Relaxed structures: amorphous SiO2/HfO2 with an oxide layer of 50% Li and 50% Tc

Each slab has the added oxide between SiO2 below and HfO2 above. Learned potentials melted, quenched and relaxed it. DFT then relaxed only its middle, for up to 12 steps.

A slab (Hf24Li4O112Si24Tc4), relaxed in r2SCAN:
168
Lattice="10.5 0 0 0 10.5 0 0 0 30" pbc="T T F"
O 8.393 4.509 5.133
O 8.244 7.063 5.123
O 7.973 9.884 5.207
O 0.347 5.81 5.344
O 7.394 2.097 5.475
O 5.726 4.216 5.608
O 3.001 4.612 5.637
Si 9.213 5.822 5.659
O 9.852 1.128 5.811
Si 7.237 3.66 5.911
Si 8.248 0.815 5.984
Si 8.273 8.459 5.964
O 0.649 3.451 6.054
Si 1.443 4.853 6.147
O 4.195 2.248 6.244
Si 4.308 3.884 6.331
O 9.821 8.393 6.401
Si 0.405 1.994 6.691
O 1.873 1.411 6.942
O 1.326 9.439 7.211
Si 3.43 1.327 7.332
O 9.158 5.789 7.286
O 7.431 8.527 7.38
O 3.8 10.243 7.436
O 7.784 0.582 7.537
O 7.485 3.846 7.524
O 1.698 5.361 7.678
Si 0.031 8.687 7.804
O 4.382 4.26 7.935
O 3.086 7.684 7.998
O 10.147 2.132 8.087
Si 2.68 9.255 8.059
Si 8.338 4.94 8.382
Si 7.905 9.722 8.418
Si 1.965 6.646 8.617
O 0.535 7.417 8.674
O 9.495 9.501 8.748
O 3.798 1.893 8.804
Si 4.585 3.256 9.258
O 9.329 4.16 9.422
O 7.387 5.839 9.409
Si 9.984 2.695 9.593
O 2.5 9.676 9.602
O 6.017 2.95 9.79
O 7.236 9.705 9.865
O 2.235 6.241 10.132
Li 7.02 1.553 10.166
O 4.893 6.279 10.297
O 9.079 1.562 10.41
O 3.612 3.976 10.383
O 0.826 2.864 10.495
Si 6.474 6.231 10.73
Li 0.132 6.913 10.658
Si 3.561 5.523 10.793
O 9.195 7.812 10.878
O 0.384 10.06 11.009
Si 7.971 8.738 11.097
Si 1.995 10.097 11.052
O 6.715 7.721 11.385
Si 9.688 0.51 11.571
O 2.429 1.062 11.582
Si 1.361 2.252 11.921
O 6.549 5.14 11.951
O 8.447 10.076 12.04
O 2.631 8.995 12.085
O 3.209 5.677 12.356
O 0.023 1.506 12.583
O 2.085 3.3 12.887
O 9.834 4.037 13.249
Si 3.106 4.463 13.427
Si 6.11 4.635 13.429
O 4.645 3.89 13.496
O 4.599 10.399 13.737
Tc 3.344 9.274 13.786
O 7.319 3.537 13.883
O 3.913 7.835 14.416
O 6.208 5.723 14.573
Tc 8.923 4.052 14.653
O 2.417 5.064 14.741
O 2.106 9.868 14.768
O 9.092 5.64 15.121
O 10.354 8.302 15.351
O 9.829 2.944 15.738
O 2.857 1.612 16.016
Li 1.188 2.658 16.322
O 5.019 3.172 16.274
Si 2.642 5.491 16.327
O 8.287 9.676 16.384
O 4.192 5.788 16.521
O 7.66 3.997 16.603
Hf 6.122 5.433 16.559
Tc 9.832 9.123 16.698
O 5.19 0.425 16.755
O 1.763 6.729 16.911
Tc 4.238 1.858 16.981
O 6.869 7.156 17.04
O 2.212 4.094 17.08
O 0.386 10.483 17.053
Hf 8.835 2.836 17.783
O 7.866 1.245 18.183
O 9.984 8.186 18.227
O 0.35 2.336 18.287
O 2.91 1.832 18.513
O 0.206 5.323 18.649
Hf 6.277 0.148 18.73
O 5.278 2.03 18.662
O 5.694 5.509 18.723
O 5.009 9.015 18.758
O 2.124 9.084 18.806
Hf 1.414 7.119 18.86
Hf 6.423 7.42 18.915
Hf 1.37 0.447 18.965
Hf 1.609 3.868 19.041
O 7.606 9.223 19.193
O 2.781 5.765 19.257
O 8.389 3.708 19.474
O 8.138 6.696 19.758
Hf 9.48 5.166 20.247
Hf 4.452 5.29 20.291
Hf 9.042 8.43 20.339
O 0.037 0.249 20.389
Hf 4.178 1.975 20.383
O 3.111 3.632 20.404
Hf 3.744 8.995 20.441
Li 7.239 2.691 20.505
O 2.837 0.384 20.575
O 0.038 7.055 20.619
O 5.64 0.406 20.698
O 5.179 7.271 20.679
O 5.596 3.612 20.789
O 0.522 3.829 20.785
O 2.353 7.8 21.067
O 7.668 8.209 21.812
O 9.961 9.08 22.103
O 9.422 5.068 22.255
O 4.317 5.49 22.35
Hf 0.242 0.52 22.424
O 4.334 2.111 22.51
O 6.947 2.109 22.459
O 9.655 2.213 22.487
O 6.845 5.556 22.468
O 4.384 8.96 22.474
O 1.562 5.583 22.693
Hf 0.893 7.579 22.675
Hf 5.824 3.837 22.845
Hf 5.93 7.37 22.875
O 1.634 1.924 23.017
Hf 0.492 3.781 22.952
Hf 5.731 0.55 23.188
O 1.656 9.528 23.223
Hf 8.505 8.792 23.547
O 6.53 9.319 23.677
Hf 8.416 5.484 23.871
O 9.809 7.216 23.883
O 9.244 0.191 23.986
Hf 8.284 2.17 24.024
Hf 3.11 5.586 23.995
Hf 3.35 8.933 24.132
Hf 3.21 2.306 24.156
O 4.457 3.907 24.386
O 7.178 3.923 24.354
O 4.535 7.198 24.394
O 7.379 7.158 24.373
O 2.081 7.341 24.436
O 9.653 3.84 24.505
O 3.911 0.388 24.581
O 1.979 3.916 24.558
O 6.668 1.227 24.763

A slab (Hf24Li4O112Si24Tc4), relaxed in r2SCAN:
168
Lattice="10.5 0 0 0 10.5 0 0 0 30" pbc="T T F"
O 4.413 2.258 5.295
O 3.94 5.146 5.345
O 2.058 3.404 5.484
O 4.41 7.723 5.599
O 5.436 10.142 5.686
O 2.868 0.084 5.755
Si 3.628 3.621 5.829
O 1.858 6.798 5.754
O 9.622 7.086 5.803
Si 4.308 0.776 6.043
O 0.536 1.276 5.992
O 7.02 7.79 5.96
Si 3.434 6.524 6.081
Si 5.616 8.594 6.25
O 0.703 9.109 6.173
O 10.113 3.799 6.324
Si 0.883 2.815 6.413
O 7.891 5.193 6.433
Si 0.564 7.515 6.431
Si 1.424 10.497 6.492
Si 8.194 6.815 6.554
O 8.135 2.381 7.145
Si 8.693 3.921 7.098
O 3.928 3.719 7.417
O 4.317 1.161 7.635
O 3.536 6.479 7.691
O 1.507 2.741 7.929
O 5.439 8.671 7.867
O 0.491 7.145 8.027
O 1.609 0.13 8.114
O 8.406 7.182 8.135
O 6.822 0.281 8.163
Si 7.302 1.797 8.429
Si 4.563 2.6 8.372
O 6.127 2.892 8.47
O 8.848 4.271 8.658
Si 1.221 1.483 8.916
Si 6.03 9.64 9.017
O 10.132 1.507 9.114
Si 9.74 7.282 9.073
Si 3.417 6.288 9.291
O 2.61 5.05 9.792
O 5.015 6.296 9.835
O 9.831 8.718 9.809
O 4.124 2.656 9.905
O 2.677 7.649 9.934
O 7.826 1.757 9.985
O 7.071 8.921 10.02
O 4.83 10.183 9.973
Si 8.764 4.684 10.2
O 9.695 6.059 10.216
O 1.833 1.716 10.405
Si 9.352 1.775 10.494
Li 1.2 4.447 10.62
O 7.263 4.97 10.729
O 9.569 3.397 10.949
Si 3.188 2.29 11.144
Si 5.934 5.884 11.093
Si 9.953 9.305 11.324
O 9.793 0.469 11.403
Si 2.36 7.919 11.491
Si 7.065 8.68 11.625
Si 4.548 10.137 11.578
O 0.889 8.652 11.822
O 6.525 7.181 11.886
O 3.924 1.096 11.986
O 2.792 3.61 12.046
O 3.502 8.969 11.98
O 8.611 8.815 12.139
O 4.958 5.13 12.162
O 2.54 6.462 12.282
O 5.997 9.756 12.272
Si 3.395 5.067 12.606
O 1.06 1.617 13.388
O 9.035 2.673 13.73
O 3.323 4.966 14.231
O 8.157 5.886 14.257
O 3.095 9.837 14.396
Tc 10.284 1.824 14.473
O 9.716 0.311 14.99
O 6.484 3.87 14.976
Tc 7.074 5.37 15.422
O 5.749 6.514 15.537
O 0.397 2.792 15.89
O 1.08 8.718 15.864
Tc 2.609 9.477 15.937
Hf 3.354 5.7 16.036
O 3.393 7.683 16.112
Li 5.242 8.204 16.431
O 1.977 0.595 16.48
O 1.652 5.149 16.921
O 7.952 5.251 16.965
O 8.21 8.606 16.959
O 4.139 9.8 17.068
O 4.551 4.775 17.302
Li 0.123 8.12 17.395
Hf 1.475 2.323 17.522
O 8.188 0.757 17.683
Tc 8.278 9.697 18.255
O 0.006 1.683 18.537
O 5.872 1.628 18.59
O 9.824 6.788 18.638
O 1.508 7.79 18.72
O 10.043 9.571 18.686
Hf 4.643 0.135 18.813
O 2.864 1.223 18.784
Hf 1.133 5.651 18.795
O 6.407 6.757 18.77
O 6.474 9.519 18.788
Hf 8.222 5.609 19.028
O 1.828 3.614 19.163
Hf 4.955 5.288 19.16
O 3.098 6.049 19.198
Li 1.11 0.1 19.511
O 6.851 4.199 19.49
O 9.793 4.351 19.534
O 4.428 9.011 20.055
O 8.289 8.986 20.161
Hf 6.288 2.483 20.279
Hf 9.937 2.519 20.271
Hf 2.819 7.791 20.335
Hf 6.371 8.011 20.346
Hf 10.252 8.096 20.303
Hf 2.95 2.469 20.408
O 4.519 3.721 20.352
O 8.173 1.678 20.693
O 4.618 1.193 20.817
O 8.059 6.557 20.819
O 1.323 9.185 20.775
O 1.128 1.557 20.898
O 1.062 6.463 20.86
O 4.813 6.625 20.875
O 2.902 2.534 22.48
O 6.404 2.532 22.478
O 9.904 2.532 22.478
O 2.903 7.785 22.488
O 6.402 7.783 22.482
O 9.908 7.781 22.485
O 2.905 0.007 22.677
O 6.406 0.006 22.675
O 9.909 0.005 22.677
O 2.905 5.259 22.68
O 6.404 5.258 22.679
O 9.907 5.256 22.678
Hf 1.156 1.121 22.964
Hf 4.655 1.121 22.963
Hf 8.158 1.119 22.962
Hf 1.155 6.372 22.972
Hf 4.655 6.373 22.971
Hf 8.156 6.37 22.969
Hf 2.904 3.785 24.066
Hf 6.404 3.783 24.064
Hf 9.905 3.783 24.064
Hf 2.905 9.037 24.07
Hf 6.406 9.036 24.067
Hf 9.907 9.035 24.068
O 1.152 2.489 24.437
O 4.657 2.49 24.434
O 8.155 2.49 24.432
O 1.153 7.739 24.446
O 4.661 7.741 24.442
O 8.153 7.742 24.437
O 1.155 4.93 24.494
O 4.654 4.931 24.494
O 8.155 4.931 24.492
O 1.158 10.181 24.493
O 4.655 10.183 24.49
O 8.157 10.183 24.489

A slab (Hf24Li4O112Si24Tc4), relaxed in r2SCAN:
168
Lattice="10.5 0 0 0 10.5 0 0 0 30" pbc="T T F"
O 0.461 9.756 5.172
O 0.655 1.933 5.278
O 9.621 7.134 5.367
O 3.019 0.403 5.605
O 9.746 4.379 5.671
Si 1.363 0.512 5.781
Si 9.87 8.713 5.866
O 8.379 9.39 5.856
Si 10.28 2.947 6.262
Si 9.252 5.818 6.315
O 5.738 10.232 6.285
O 7.651 5.815 6.721
O 3.642 8.702 6.723
Si 4.124 10.233 6.662
O 8.962 2.128 6.8
O 4.944 6.432 6.799
Si 7.14 9.61 6.913
O 2.16 6.698 7.262
O 0.056 8.493 7.319
O 1.25 0.537 7.398
Si 3.674 7.267 7.434
Si 6.43 6.566 7.513
O 0.745 3.134 7.578
O 6.796 8.162 7.576
O 10.139 5.967 7.671
Si 0.728 7.141 7.914
O 7.773 0.113 8.026
O 4.055 0.388 8.156
Si 8.644 1.46 8.252
Si 0.999 1.764 8.435
O 10.074 1.271 9.036
O 6.143 5.999 9.035
O 3.961 7.389 9.029
O 2.267 1.856 9.433
O 7.917 2.429 9.362
O 0.858 7.513 9.474
Si 3.451 0.726 9.574
Si 4.837 6.401 9.985
O 2.808 9.829 10.065
O 3.816 5.236 10.593
O 4.57 1.097 10.685
Si 8.394 2.47 10.929
Si 0.828 7.276 11.054
O 5.456 7.33 11.138
O 9.814 3.226 11.225
O 1.271 5.77 11.29
O 0.642 10.405 11.259
O 8.642 0.914 11.435
Si 2.108 9.772 11.503
Si 2.605 4.977 11.735
O 9.848 7.57 11.655
O 7.205 3.044 11.831
O 1.883 8.221 11.873
O 1.89 3.526 12.062
Si 9.971 0.465 12.198
Si 4.605 0.559 12.242
O 5.4 9.644 12.432
Si 5.887 8.098 12.481
O 3.022 0.128 12.56
Si 0.304 3.273 12.57
O 7.502 8.152 12.631
Si 9.066 8.216 12.899
O 5.461 4.492 12.958
O 0.177 1.632 13.096
O 5.233 1.776 13.091
O 3.181 5.644 13.094
Si 6.274 3.08 13.168
O 9.618 9.727 13.227
O 10.246 4.153 13.74
O 5.293 7.159 13.675
Si 4.654 5.637 13.769
O 9.401 7.364 14.265
Li 0.721 0.151 14.463
O 7.041 3.145 14.56
Li 8.853 3.623 14.827
O 1.871 9.148 14.968
O 7.284 9.86 15.168
O 4.616 5.238 15.323
O 1.253 5.975 15.28
O 4.337 10.303 15.268
Tc 10.247 6.561 15.662
Li 5.995 3.873 15.932
Tc 3.19 9.355 16.051
O 0.321 0.628 16.204
O 9.202 5.353 16.323
O 3.9 7.809 16.572
O 7.295 7.609 16.677
Tc 7.335 9.316 16.746
O 10.473 7.723 16.855
O 9.676 2.847 17.066
O 1.95 2.493 17.203
Hf 4.19 5.874 17.203
Tc 0.451 1.794 17.436
O 2.627 10.177 17.403
Li 7.527 5.872 17.486
O 8.813 9.933 17.453
O 5.887 4.854 17.638
O 5.927 9.921 17.572
O 2.554 5.046 17.676
O 0.241 0.829 19.036
O 0.537 3.385 19.319
O 4.39 6.357 19.256
O 7.789 6.058 19.386
O 4.319 0.838 19.474
O 7.567 0.857 19.492
O 7.697 3.582 19.49
O 0.54 5.963 19.523
O 7.533 8.82 19.47
O 4.093 3.715 19.569
Hf 2.214 4.617 19.604
Hf 9.132 10.064 19.638
Hf 5.905 4.67 19.72
Hf 5.859 10.193 19.785
Hf 9.396 4.646 19.921
O 2.366 8.334 20.605
O 9.645 8.445 20.714
Hf 4.035 2.108 20.948
Hf 7.603 7.332 20.881
O 5.581 8.539 20.92
Hf 0.711 1.946 20.986
Hf 7.617 2.192 21.031
Hf 0.756 7.283 21.001
Hf 4.015 7.313 20.977
O 2.26 3.221 21.145
O 5.873 3.21 21.204
O 9.444 3.213 21.327
O 9.398 0.632 21.369
O 2.434 5.868 21.384
O 5.96 5.987 21.374
O 5.974 0.713 21.503
O 2.299 0.766 21.465
O 9.304 5.976 21.475
O 0.633 1.85 23.096
O 4.13 1.852 23.093
O 7.632 1.853 23.093
O 0.636 7.103 23.089
O 4.134 7.102 23.091
O 7.636 7.103 23.09
O 0.63 4.575 23.29
O 4.134 4.575 23.288
O 7.631 4.575 23.288
O 0.633 9.824 23.289
O 4.133 9.825 23.286
O 7.635 9.827 23.287
Hf 2.382 0.439 23.577
Hf 5.884 0.44 23.575
Hf 9.384 0.44 23.578
Hf 2.382 5.689 23.573
Hf 5.883 5.69 23.574
Hf 9.38 5.689 23.576
Hf 0.631 3.103 24.679
Hf 4.132 3.102 24.678
Hf 7.63 3.103 24.678
Hf 0.633 8.35 24.677
Hf 4.133 8.353 24.675
Hf 7.634 8.354 24.675
O 5.882 1.806 25.048
O 2.382 7.057 25.044
O 5.885 7.059 25.046
O 9.383 7.058 25.047
O 2.383 1.807 25.05
O 9.384 1.808 25.05
O 2.382 4.248 25.101
O 5.882 4.249 25.102
O 9.379 4.248 25.104
O 2.383 9.498 25.103
O 5.882 9.499 25.1
O 9.382 9.499 25.105

A slab (Hf24Li4O112Si24Tc4), relaxed in r2SCAN:
168
Lattice="10.5 0 0 0 10.5 0 0 0 30" pbc="T T F"
O 3.448 8.718 5.142
O 0.634 7.739 5.296
O 6.03 9.548 5.271
O 8.596 8.468 5.63
O 4.009 0.845 5.738
O 7.993 0.663 5.903
Si 2.166 7.961 5.867
Si 4.506 9.771 5.853
O 9.42 3.087 6.021
Si 7.485 9.611 6.044
O 9.349 5.873 6.113
O 2.666 6.396 6.094
O 3.148 3.468 6.205
Si 9.773 7.464 6.186
O 10.472 0.589 6.287
Si 9.185 1.55 6.581
Si 3.411 1.947 6.8
Si 9.834 4.478 6.827
Si 2.521 4.906 6.802
O 0.948 4.583 6.976
O 1.863 9.152 6.982
Si 1.078 0.036 7.343
O 2.069 1.305 7.459
O 4.611 9.432 7.45
O 7.209 9.273 7.607
O 10.144 7.732 7.763
O 4.399 2.02 8.098
O 8.902 1.745 8.181
O 3.348 5.159 8.159
O 9.188 4.302 8.315
Si 5.838 8.989 8.405
O 0.243 10.16 8.683
O 5.655 7.423 8.794
Si 10.179 8.673 9.058
Si 9.342 2.93 9.223
Si 4.076 2.128 9.685
Si 3.081 4.947 9.735
O 8.749 8.669 9.838
O 5.773 9.876 9.775
O 0.279 2.69 10.037
O 3.06 3.349 10.011
O 3.289 0.747 10.062
O 0.751 8.059 10.089
O 1.628 5.513 10.181
Si 5.546 6.747 10.281
O 8.274 2.852 10.431
O 4.423 5.576 10.407
O 5.384 2.487 10.623
O 7.057 6.323 10.632
O 8.833 0.4 10.984
O 9.502 5.409 11.317
O 4.968 7.893 11.298
Si 5.546 9.403 11.324
Si 8.568 9.357 11.306
Si 0.635 5.481 11.508
Si 2.881 0.242 11.556
Si 0.775 2.602 11.641
Si 8.569 1.809 11.663
Si 0.809 8.311 11.685
Si 7.926 5.716 11.898
O 7.063 9.264 11.936
O 1.984 9.427 11.882
Si 6.164 2.994 11.955
O 1.964 1.531 12.054
O 6.959 4.36 12.133
O 4.423 10.345 12.092
O 1.139 4.086 12.203
O 9.843 8.833 12.192
O 1.059 6.839 12.338
O 7.175 1.827 12.487
O 9.914 2.2 12.458
O 4.995 2.998 13.181
O 7.969 6.599 13.178
O 8.427 10.152 14.006
Li 7.948 8.045 14.265
O 4.283 0.731 14.762
Tc 4.827 2.306 14.839
O 9.356 1.71 15.372
Tc 8.997 0.067 15.562
O 3.657 3.209 15.623
O 6.288 2.325 15.774
O 10.486 9.813 15.888
O 7.831 8.948 16.175
O 1.472 5.551 16.423
O 0.654 2.962 16.852
O 8.111 0.662 17.22
O 2.557 1.102 17.396
O 1.473 8.014 17.442
Li 5.825 5.79 17.731
Tc 1.876 6.414 17.793
Hf 6.987 9.378 17.888
O 5.63 0.486 18.03
Hf 6.809 2.096 17.959
Tc 1.807 2.529 17.97
O 5.76 3.84 18.008
O 5.883 7.702 18.021
O 2.787 3.949 18.148
O 3.579 6.436 18.172
Li 1.982 9.717 18.178
O 0.901 5.926 19.204
O 8.355 2.019 19.419
O 0.771 2.094 19.422
O 8.447 9.461 19.423
O 3.406 9.329 19.517
O 3.381 2.141 19.74
O 0.653 9.562 19.679
Hf 4.694 3.871 19.799
O 5.623 5.75 19.83
Hf 4.749 7.652 19.767
O 5.891 2.184 19.871
O 5.917 9.34 19.903
Hf 9.685 0.538 19.995
Hf 4.562 0.475 20.126
Li 9.835 7.929 20.128
O 3.007 4.332 20.909
O 2.983 7.271 20.89
O 8.234 7.371 21.055
Hf 1.957 9.143 21.126
O 8.203 4.156 21.163
Hf 1.904 2.304 21.267
Hf 7.332 2.373 21.289
Hf 1.608 5.738 21.261
Hf 7.081 5.754 21.299
Hf 7.306 9.18 21.305
O 2.992 0.431 21.49
O 8.369 0.49 21.525
O 0.451 0.793 21.645
O 5.705 3.93 21.681
O 0.633 3.971 21.724
O 0.567 7.554 21.682
O 5.737 7.583 21.693
O 5.777 0.522 21.759
O 1.693 5.78 23.347
O 1.69 2.292 23.352
O 6.94 2.281 23.353
O 6.942 5.784 23.35
O 1.692 9.283 23.352
O 6.943 9.278 23.353
O 4.415 2.281 23.546
O 9.663 2.286 23.544
O 4.417 5.781 23.543
O 9.666 5.784 23.54
O 4.417 9.28 23.544
O 9.668 9.286 23.546
Hf 0.281 0.537 23.836
Hf 5.531 0.53 23.837
Hf 0.283 4.035 23.834
Hf 5.532 4.032 23.836
Hf 0.283 7.532 23.831
Hf 5.535 7.53 23.836
Hf 2.946 2.283 24.935
Hf 8.197 2.283 24.936
Hf 2.947 5.78 24.932
Hf 8.2 5.781 24.934
Hf 2.948 9.28 24.934
Hf 8.198 9.281 24.935
O 1.654 0.538 25.305
O 6.903 0.532 25.306
O 1.655 4.038 25.309
O 6.906 4.035 25.306
O 1.656 7.532 25.303
O 6.907 7.533 25.31
O 4.094 0.529 25.359
O 9.345 0.534 25.361
O 4.097 4.031 25.36
O 9.347 4.033 25.359
O 4.096 7.53 25.36
O 9.348 7.531 25.356

A slab (Hf24Li4O112Si24Tc4), relaxed in r2SCAN:
168
Lattice="10.5 0 0 0 10.5 0 0 0 30" pbc="T T F"
O 0.962 0.732 5.409
O 6.463 9.793 5.356
O 8.982 10.395 5.416
O 3.79 0.089 5.637
O 8.366 7.775 5.593
O 9.45 2.54 5.657
O 7.145 3.904 5.737
Si 7.912 9.303 5.935
Si 9.97 1.032 6.017
O 9.337 5.275 5.966
O 4.889 5.607 6.04
O 4.597 8.189 6.084
Si 5.062 9.721 6.194
Si 2.286 0.317 6.273
O 4.737 3.018 6.28
Si 8.681 3.822 6.304
Si 5.747 4.28 6.471
Si 9.066 6.73 6.648
Si 4.341 6.861 6.945
O 0.046 7.358 6.978
O 1.889 9.407 6.985
O 2.49 1.681 7.147
O 2.732 6.909 7.29
Si 3.699 2.698 7.469
Si 1.471 7.931 7.542
O 9.979 0.842 7.633
O 7.829 9.237 7.568
O 5.452 10.163 7.733
O 8.748 3.639 7.924
O 8.011 6.479 7.908
O 3.157 4.156 8.01
O 6.177 4.528 8.022
O 5.326 6.929 8.254
O 0.675 4.201 8.648
Si 6.609 5.971 8.629
Si 6.807 9.943 8.623
O 4.516 2.015 8.688
Si 9.399 0.803 9.137
O 7.772 0.633 9.205
Si 9.76 3.681 9.175
O 1.479 8.281 9.162
Si 2.185 4.274 9.32
O 2.534 0.229 9.736
O 9.759 2.209 9.834
O 6.492 8.908 9.809
Si 3.437 1.616 9.93
O 10.309 10.193 9.888
Si 1.33 9.666 10.048
O 2.366 2.815 10.063
O 2.526 5.503 10.221
O 6.752 6.246 10.211
Li 2.864 7.293 10.301
O 9.234 4.61 10.433
Si 6.092 7.672 10.83
O 4.558 7.419 11.088
Li 4.134 5.572 11.228
O 4.265 1.546 11.304
O 1.496 9.113 11.569
O 6.997 3.655 11.996
Tc 8.623 4.041 12.09
O 5.725 10.144 12.118
O 6.99 7.961 12.198
Si 4.564 0.658 12.609
O 9.436 2.681 12.638
O 3.984 4.357 12.638
Si 6.909 9.398 12.932
O 8.385 10.14 12.916
Si 1.719 9.726 13.051
O 3.141 10.469 13.065
O 8.831 5.257 13.245
O 0.461 0.212 13.465
O 5.196 1.337 13.923
O 1.469 4.228 13.86
Tc 3.133 4.433 14.123
Si 9.476 10.411 14.076
O 6.323 5.32 14.233
O 1.64 8.529 14.172
O 6.512 9.419 14.511
O 3.463 5.907 14.966
O 9.664 9.012 14.971
O 8.933 0.962 15.21
O 3.762 3.242 15.219
Si 0.639 8.463 15.444
Hf 5.604 0.41 15.618
Tc 7.266 5.39 15.604
O 8.265 6.758 15.553
O 8.092 3.846 15.846
Li 7.736 8.672 15.808
O 3.722 10.445 15.995
O 0.543 7.078 16.248
Li 4.137 4.692 16.486
O 1.162 9.622 16.538
O 1.813 1.775 16.701
O 6.455 1.943 16.7
Si 2.37 0.266 16.753
Hf 8.48 1.985 16.817
O 6.104 5.73 16.869
O 2.195 4.362 16.982
O 6.605 9.68 17.039
O 10.184 3.084 17.219
Tc 1.313 3.254 17.898
O 8.915 5.301 18.121
Hf 0.052 6.421 18.058
O 4.62 4.225 18.235
O 2.488 10.446 18.343
O 9.781 0.589 18.351
O 4.39 7.83 18.52
O 9.583 8.165 18.45
O 4.922 0.795 18.644
Hf 5.705 2.717 18.831
Hf 5.793 9.356 18.754
O 7.769 2.309 18.868
Hf 0.653 9.549 18.918
O 0.678 4.578 19.01
Hf 5.438 5.944 18.984
O 1.505 7.575 19.052
O 2.084 2.359 19.23
O 6.827 7.457 19.266
O 6.745 4.532 19.729
Hf 8.748 4.43 19.939
O 7.362 9.919 19.93
Hf 8.755 0.948 20.049
Hf 3.372 0.838 20.076
Hf 8.465 8.076 20.139
Hf 3.16 7.99 20.159
O 4.677 2.425 20.539
O 9.49 6.265 20.511
O 4.504 9.593 20.54
O 1.941 9.738 20.5
O 9.666 2.704 20.59
O 4.333 6.302 20.583
O 9.836 9.681 20.571
O 3.29 0.939 22.242
O 8.543 0.945 22.228
O 3.29 4.429 22.249
O 8.543 4.441 22.228
O 3.293 7.927 22.241
O 8.545 7.939 22.225
O 0.568 0.941 22.438
O 5.813 0.941 22.426
O 0.568 4.439 22.441
O 5.815 4.439 22.431
O 0.571 7.942 22.433
O 5.816 7.937 22.422
Hf 4.695 2.689 22.728
Hf 9.952 2.691 22.72
Hf 4.698 6.187 22.727
Hf 9.954 6.191 22.716
Hf 4.7 9.687 22.719
Hf 9.955 9.691 22.717
Hf 2.035 0.937 23.829
Hf 7.284 0.942 23.811
Hf 2.033 4.436 23.833
Hf 7.287 4.441 23.813
Hf 2.035 7.936 23.826
Hf 7.286 7.94 23.808
O 3.326 2.681 24.206
O 6.135 2.691 24.247
O 8.574 2.695 24.185
O 3.325 6.186 24.201
O 6.135 6.194 24.247
O 8.575 6.195 24.18
O 3.327 9.682 24.19
O 6.135 9.691 24.241
O 8.574 9.692 24.178
O 0.883 2.688 24.257
O 0.883 6.191 24.253
O 0.884 9.689 24.254
